Relaxed structures from a DFT study of these cases:
- the reaction Si* + F* + H(Me2amd)(g) → Si(Me2amd)* + HF(g) (Me2amd = N,N'-dimethylacetamidinate) at a top Si atom (originally bonded to 3 O and 1 F) on α-cristobalite SiO2(101) with 4.9 F per nm²
- a top Si atom (originally bonded to 3 O and 1 F) carrying 1 Me2amd (the surface has 1 F fewer; Me2amd = N,N'-dimethylacetamidinate) on α-cristobalite SiO2(101) with 4.9 F per nm²

They can include metastable forms and reference structures, such as a clean host or a free molecule. Learned potentials proposed many of the starting structures, and made any amorphous part.

A slab (C4F7H17N2O56Si32), relaxed in r2SCAN+rVV10 with the first 40 atoms held:
118
Lattice="12.8567 0 0 -2.0524 12.6918 0 0 0 27.5" pbc="T T F"
H 7.08 2.814 6
H 3.353 5.987 6
H -0.375 9.16 6
H 8.755 12.333 6
H 1.73 0.184 6.474
H 10.859 3.357 6.474
H 7.132 6.53 6.474
H 3.405 9.703 6.474
O 5.86 1.102 7.332
O 2.133 4.275 7.332
O 11.262 7.448 7.332
O 7.535 10.621 7.332
Si 6.589 2.542 7.355
Si 2.862 5.715 7.355
Si -0.866 8.888 7.355
Si 8.264 12.061 7.355
Si 2.254 0.295 7.843
O 9.267 0.518 7.773
Si 11.383 3.467 7.843
O 5.539 3.691 7.773
Si 7.656 6.64 7.843
O 1.812 6.864 7.773
Si 3.929 9.813 7.843
O 10.941 10.037 7.773
O 0 2.816 7.898
O 9.129 5.989 7.898
O 5.402 9.162 7.898
O 1.675 12.335 7.898
Si 5.232 0.017 8.345
O 2.383 1.84 8.29
Si 1.505 3.19 8.345
O 11.512 5.013 8.29
Si 10.634 6.363 8.345
O 7.785 8.186 8.29
Si 6.907 9.536 8.345
O 4.058 11.358 8.29
O 7.806 2.577 8.414
O 4.078 5.75 8.414
O 0.351 8.923 8.414
O 9.481 12.096 8.414
Si 9.106 1.72 8.845
Si 5.376 4.891 8.847
Si 1.649 8.061 8.84
Si 10.78 11.238 8.843
O 10.407 2.677 8.866
O 6.679 5.849 8.864
O 2.95 9.022 8.866
O -0.774 12.194 8.867
O 5.202 0.637 9.846
O 1.507 3.853 9.808
O 10.69 7.011 9.826
O 6.948 10.169 9.831
O 8.939 1.12 10.335
O 5.192 4.29 10.329
O 1.462 7.424 10.31
O 10.595 10.64 10.331
Si 1.093 3.57 11.336
O 9.526 5.251 11.335
Si 10.204 6.712 11.333
O 5.735 8.424 11.338
Si 6.445 9.873 11.335
Si 4.747 0.425 11.388
O 0.415 2.102 11.406
O 1.984 11.664 11.493
O 7.374 3.791 11.749
O 11.097 0.632 11.819
Si 9.607 1.255 11.803
Si 5.88 4.409 11.79
O 0 4.668 11.805
O 3.614 6.916 11.798
Si 2.144 7.576 11.767
O 9.13 7.828 11.782
O -0.124 10.102 11.814
Si -1.597 10.765 11.799
O 5.391 11.006 11.783
O 3.719 1.542 11.909
O 2.308 9.139 12.131
O 2.393 3.723 12.249
O 6.017 5.965 12.222
O -1.441 12.311 12.245
O 6.063 0.469 12.331
Si 12.593 0.968 12.313
O 9.738 2.8 12.254
Si 8.849 4.138 12.276
Si 5.105 7.282 12.282
Si 1.375 10.432 12.311
O 11.444 6.788 12.365
O 7.692 9.929 12.359
O 8.667 0.441 12.828
O 5.013 3.58 12.841
Si -0.133 5.918 12.812
O 1.186 6.839 12.832
Si 8.977 9.068 12.802
O 10.3 9.984 12.831
Si 5.261 12.263 12.787
Si 3.576 2.841 12.924
F 8.801 4.692 13.749
F 12.568 1.466 13.81
F 5.078 7.83 13.759
H 2.807 0.255 13.873
F 1.341 10.755 13.854
F 5 11.737 14.244
F -0.358 5.399 14.277
F 8.748 8.53 14.258
N 3.142 2.21 14.465
C 2.911 0.815 14.795
N 3.205 4.391 14.906
H 2.332 6.255 15.178
H 3.734 0.376 15.367
H 1.983 0.688 15.352
C 2.968 3.233 15.391
C 3.09 5.619 15.643
H 4.036 6.164 15.593
H 1.5 2.484 16.745
H 2.822 5.498 16.698
C 2.525 2.859 16.77
H 3.153 2.064 17.175
H 2.561 3.711 17.441

A slab (C4F7H17N2O56Si32), relaxed in r2SCAN+rVV10 with the first 40 atoms held:
118
Lattice="12.8567 0 0 -2.0524 12.6918 0 0 0 27.5" pbc="T T F"
H 7.08 2.814 6
H 3.353 5.987 6
H -0.375 9.16 6
H 8.755 12.333 6
H 1.73 0.184 6.474
H 10.859 3.357 6.474
H 7.132 6.53 6.474
H 3.405 9.703 6.474
O 5.86 1.102 7.332
O 2.133 4.275 7.332
O 11.262 7.448 7.332
O 7.535 10.621 7.332
Si 6.589 2.542 7.355
Si 2.862 5.715 7.355
Si -0.866 8.888 7.355
Si 8.264 12.061 7.355
Si 2.254 0.295 7.843
O 9.267 0.518 7.773
Si 11.383 3.467 7.843
O 5.539 3.691 7.773
Si 7.656 6.64 7.843
O 1.812 6.864 7.773
Si 3.929 9.813 7.843
O 10.941 10.037 7.773
O 0 2.816 7.898
O 9.129 5.989 7.898
O 5.402 9.162 7.898
O 1.675 12.335 7.898
Si 5.232 0.017 8.345
O 2.383 1.84 8.29
Si 1.505 3.19 8.345
O 11.512 5.013 8.29
Si 10.634 6.363 8.345
O 7.785 8.186 8.29
Si 6.907 9.536 8.345
O 4.058 11.358 8.29
O 7.806 2.577 8.414
O 4.078 5.75 8.414
O 0.351 8.923 8.414
O 9.481 12.096 8.414
Si 9.101 1.718 8.843
Si 5.378 4.89 8.846
Si 1.651 8.065 8.844
Si 10.779 11.238 8.843
O 10.407 2.671 8.868
O 6.68 5.848 8.863
O 2.953 9.022 8.865
O -0.775 12.194 8.867
O 5.194 0.66 9.835
O 1.55 3.823 9.829
O 10.664 6.971 9.843
O 6.993 10.177 9.822
O 8.873 1.121 10.324
O 5.196 4.289 10.327
O 1.461 7.472 10.332
O 10.586 10.634 10.327
O 5.689 8.428 11.235
O 0.321 2.073 11.317
Si 1.055 3.516 11.332
O 9.414 5.218 11.339
Si 10.139 6.662 11.336
Si 6.437 9.854 11.297
Si 4.76 0.405 11.377
O 1.97 11.653 11.416
O 11.029 0.599 11.742
O 5.372 10.98 11.711
Si 9.544 1.228 11.789
Si 5.802 4.466 11.817
O -0.021 4.647 11.764
Si 2.097 7.615 11.812
O 9.087 7.801 11.777
Si -1.638 10.764 11.809
O 3.769 1.534 11.949
O 7.259 3.764 11.898
O 3.573 6.962 11.861
O -0.157 10.128 11.855
O 6.017 6.03 12.177
O 2.232 9.165 12.247
O 6.085 0.417 12.288
Si 12.509 0.956 12.253
O 9.653 2.766 12.268
Si 8.771 4.111 12.319
Si 5.089 7.335 12.251
Si 1.338 10.5 12.333
O -1.51 12.312 12.255
O 2.26 3.561 12.377
O 11.37 6.714 12.379
O 7.639 9.879 12.374
O 8.657 0.374 12.828
Si -0.175 5.877 12.791
O 1.125 6.823 12.826
Si 8.941 9.036 12.803
O 10.253 9.965 12.821
Si 5.251 12.195 12.758
O 4.776 3.843 12.863
Si 3.564 2.777 12.988
F 12.421 1.5 13.731
F 5.137 7.928 13.709
F 8.813 4.675 13.789
F 1.309 10.996 13.828
F -0.376 5.321 14.248
F 4.991 11.59 14.184
F 8.734 8.494 14.26
H 1.142 3.245 14.483
N 3.078 2.477 14.621
H 7.275 1.659 14.686
N 5.207 1.826 14.742
C 1.808 2.843 15.236
C 6.467 1.616 15.419
C 4.148 2.083 15.407
H 1.316 1.979 15.686
H 6.525 0.64 15.91
H 1.945 3.612 16
H 6.675 2.391 16.165
C 3.979 2.05 16.893
H 3.078 1.501 17.168
H 3.874 3.062 17.292
H 4.835 1.578 17.365

A slab (C4F7H17N2O56Si32), relaxed in r2SCAN+rVV10 with the first 40 atoms held:
118
Lattice="12.8567 0 0 -2.0524 12.6918 0 0 0 27.5" pbc="T T F"
H 7.08 2.814 6
H 3.353 5.987 6
H -0.375 9.16 6
H 8.755 12.333 6
H 1.73 0.184 6.474
H 10.859 3.357 6.474
H 7.132 6.53 6.474
H 3.405 9.703 6.474
O 5.86 1.102 7.332
O 2.133 4.275 7.332
O 11.262 7.448 7.332
O 7.535 10.621 7.332
Si 6.589 2.542 7.355
Si 2.862 5.715 7.355
Si -0.866 8.888 7.355
Si 8.264 12.061 7.355
Si 2.254 0.295 7.843
O 9.267 0.518 7.773
Si 11.383 3.467 7.843
O 5.539 3.691 7.773
Si 7.656 6.64 7.843
O 1.812 6.864 7.773
Si 3.929 9.813 7.843
O 10.941 10.037 7.773
O 0 2.816 7.898
O 9.129 5.989 7.898
O 5.402 9.162 7.898
O 1.675 12.335 7.898
Si 5.232 0.017 8.345
O 2.383 1.84 8.29
Si 1.505 3.19 8.345
O 11.512 5.013 8.29
Si 10.634 6.363 8.345
O 7.785 8.186 8.29
Si 6.907 9.536 8.345
O 4.058 11.358 8.29
O 7.806 2.577 8.414
O 4.078 5.75 8.414
O 0.351 8.923 8.414
O 9.481 12.096 8.414
Si 9.098 1.718 8.84
Si 5.379 4.895 8.833
Si 1.649 8.063 8.842
Si 10.781 11.236 8.848
O 10.407 2.668 8.867
O 6.68 5.851 8.864
O 2.953 9.018 8.866
O -0.775 12.194 8.865
O 5.239 0.656 9.835
O 10.67 6.985 9.837
O 6.942 10.165 9.834
O 1.575 3.792 9.851
O 8.832 1.124 10.314
O 5.185 4.286 10.304
O 1.444 7.447 10.319
O 10.615 10.618 10.331
Si 4.726 0.364 11.34
O 0.264 2.08 11.294
O 9.403 5.24 11.311
Si 10.137 6.678 11.328
O 5.661 8.426 11.294
Si 6.401 9.861 11.322
O 1.969 11.599 11.318
Si 1.04 3.494 11.351
O 10.977 0.578 11.701
Si 9.513 1.241 11.772
O 3.672 1.466 11.845
Si 5.8 4.43 11.785
O -0.006 4.66 11.755
Si 2.078 7.588 11.799
O 9.084 7.819 11.764
Si -1.656 10.79 11.831
O 5.348 10.996 11.767
O 7.27 3.762 11.856
O 3.549 6.924 11.85
O -0.169 10.17 11.954
O 9.665 2.785 12.224
O 5.966 5.984 12.21
O 2.231 9.141 12.202
O -1.583 12.34 12.246
Si 12.441 0.986 12.252
Si 8.777 4.122 12.286
Si 5.055 7.304 12.274
Si 1.367 10.49 12.309
O 5.976 0.404 12.365
O 11.36 6.71 12.379
O 7.62 9.887 12.379
O 2.206 3.488 12.465
O 8.584 0.448 12.824
O 4.798 3.686 12.773
Si -0.187 5.871 12.799
O 1.108 6.827 12.833
Si 8.924 9.044 12.801
O 10.229 9.98 12.831
Si 5.206 12.23 12.795
Si 3.537 2.676 12.925
F 12.213 1.601 13.681
F 5.075 7.866 13.746
F 8.798 4.681 13.759
F 1.515 11.009 13.791
F -0.395 5.314 14.25
F 8.712 8.484 14.251
F 4.98 11.687 14.252
N 1.918 0.797 14.569
N 3.705 2.233 14.577
H -1.864 12.335 14.758
C 2.989 1.181 15.148
H 4.742 3.99 15.088
H -0.386 11.449 15.119
C -0.882 12.421 15.212
C 4.638 2.97 15.442
H 5.633 2.515 15.463
H -1.037 12.611 16.279
C 3.557 0.559 16.395
H 1.318 12.179 16.378
H 4.628 0.72 16.484
H 4.248 3.013 16.457
H 3.076 0.96 17.291

A slab (C4F7H17N2O56Si32), relaxed in r2SCAN+rVV10 with the first 40 atoms held:
118
Lattice="12.8567 0 0 -2.0524 12.6918 0 0 0 27.5" pbc="T T F"
H 7.08 2.814 6
H 3.353 5.987 6
H -0.375 9.16 6
H 8.755 12.333 6
H 1.73 0.184 6.474
H 10.859 3.357 6.474
H 7.132 6.53 6.474
H 3.405 9.703 6.474
O 5.86 1.102 7.332
O 2.133 4.275 7.332
O 11.262 7.448 7.332
O 7.535 10.621 7.332
Si 6.589 2.542 7.355
Si 2.862 5.715 7.355
Si -0.866 8.888 7.355
Si 8.264 12.061 7.355
Si 2.254 0.295 7.843
O 9.267 0.518 7.773
Si 11.383 3.467 7.843
O 5.539 3.691 7.773
Si 7.656 6.64 7.843
O 1.812 6.864 7.773
Si 3.929 9.813 7.843
O 10.941 10.037 7.773
O 0 2.816 7.898
O 9.129 5.989 7.898
O 5.402 9.162 7.898
O 1.675 12.335 7.898
Si 5.232 0.017 8.345
O 2.383 1.84 8.29
Si 1.505 3.19 8.345
O 11.512 5.013 8.29
Si 10.634 6.363 8.345
O 7.785 8.186 8.29
Si 6.907 9.536 8.345
O 4.058 11.358 8.29
O 7.806 2.577 8.414
O 4.078 5.75 8.414
O 0.351 8.923 8.414
O 9.481 12.096 8.414
Si 9.101 1.719 8.84
Si 5.376 4.889 8.847
Si 1.651 8.065 8.844
Si 10.779 11.238 8.843
O 10.407 2.672 8.868
O 6.68 5.847 8.862
O 2.953 9.021 8.865
O -0.775 12.192 8.868
O 5.203 0.658 9.837
O 1.546 3.817 9.83
O 10.661 6.978 9.839
O 7.001 10.182 9.82
O 8.872 1.123 10.322
O 5.19 4.292 10.33
O 1.461 7.474 10.334
O 10.584 10.63 10.326
O 5.68 8.437 11.22
O 9.411 5.22 11.328
Si 10.142 6.661 11.331
Si 6.438 9.856 11.289
Si 4.738 0.4 11.369
O 0.351 2.076 11.359
Si 1.117 3.51 11.358
O 1.952 11.645 11.384
O 11.032 0.612 11.737
O 5.374 10.985 11.7
Si 9.546 1.235 11.784
Si 5.79 4.481 11.819
O 0.03 4.636 11.804
Si 2.1 7.62 11.812
O 9.089 7.795 11.785
Si -1.643 10.758 11.808
O 3.751 1.524 11.943
O 7.25 3.769 11.895
O 3.574 6.966 11.861
O -0.164 10.114 11.862
O 6.028 6.046 12.163
Si 5.091 7.343 12.241
O 2.239 9.172 12.241
O 6.053 0.393 12.309
Si 12.515 0.954 12.262
O 9.644 2.773 12.268
Si 8.763 4.119 12.309
Si 1.333 10.499 12.319
O -1.512 12.303 12.256
O 2.344 3.556 12.361
O 11.381 6.703 12.363
O 7.632 9.872 12.375
Si 5.249 12.193 12.749
O 8.643 0.39 12.82
Si -0.16 5.883 12.797
O 1.128 6.845 12.838
Si 8.936 9.032 12.805
O 10.245 9.964 12.823
O 4.78 3.881 12.889
Si 3.624 2.727 13.072
F 5.145 7.94 13.699
F 12.399 1.458 13.753
F 8.801 4.683 13.781
F 1.318 11.014 13.81
H 6.838 2.099 14.036
F 5.012 11.589 14.183
F -0.388 5.368 14.268
F 8.726 8.495 14.265
N 4.834 1.891 14.503
H 0.904 3.35 14.494
N 2.805 2.544 14.652
C 6.224 1.873 14.906
H 6.529 0.9 15.297
C 1.56 2.956 15.26
C 3.873 2.107 15.351
H 1.047 2.121 15.741
H 6.438 2.636 15.661
H 1.725 3.748 15.997
C 3.905 1.999 16.829
H 3.027 1.456 17.182
H 4.804 1.493 17.168
H 3.866 2.996 17.276
